Relaxed structures: F-43m GaSb(110) on Pm-3m SrZrO3(110)

1 cell of GaSb(110) on 1 of SrZrO3(110), with [1-10] along [001]; the film is strained by −4.2% and −4.2% in the plane and +2.9% along its normal. The learned potential PET-MAD placed the film on the substrate, for up to three pairs of terminations. DFT then relaxed up to 6 Å on each side of the interface, with the rest of the substrate held and the rest of the film rigid, and the same atoms of each slab alone.

The strained slab of F-43m GaSb(110) alone (11 Ga and 11 Sb atoms), relaxed in r2SCAN+rVV10:
22
Lattice="4.1398 0 0 0 5.8546 0 0 0 36" pbc="T T F"
Sb 4.127 1.822 6.547
Ga 2.057 3.129 7.374
Ga 4.128 0.72 8.981
Sb 2.058 5.01 9.162
Sb 4.128 2.046 11.289
Ga 2.058 3.59 11.367
Ga 4.129 0.686 13.555
Sb 2.059 5.005 13.554
Sb 4.129 2.078 15.777
Ga 2.059 3.613 15.777
Ga 4.129 0.686 17.999
Sb 2.059 5.005 17.998
Sb 4.129 2.078 20.22
Ga 2.059 3.613 20.221
Ga 4.129 0.686 22.443
Sb 2.059 5.005 22.442
Ga 2.059 3.591 24.632
Sb 4.128 2.047 24.698
Sb 2.057 5.005 26.831
Ga 4.127 0.713 27.012
Ga 2.053 3.121 28.605
Sb 4.123 1.823 29.435
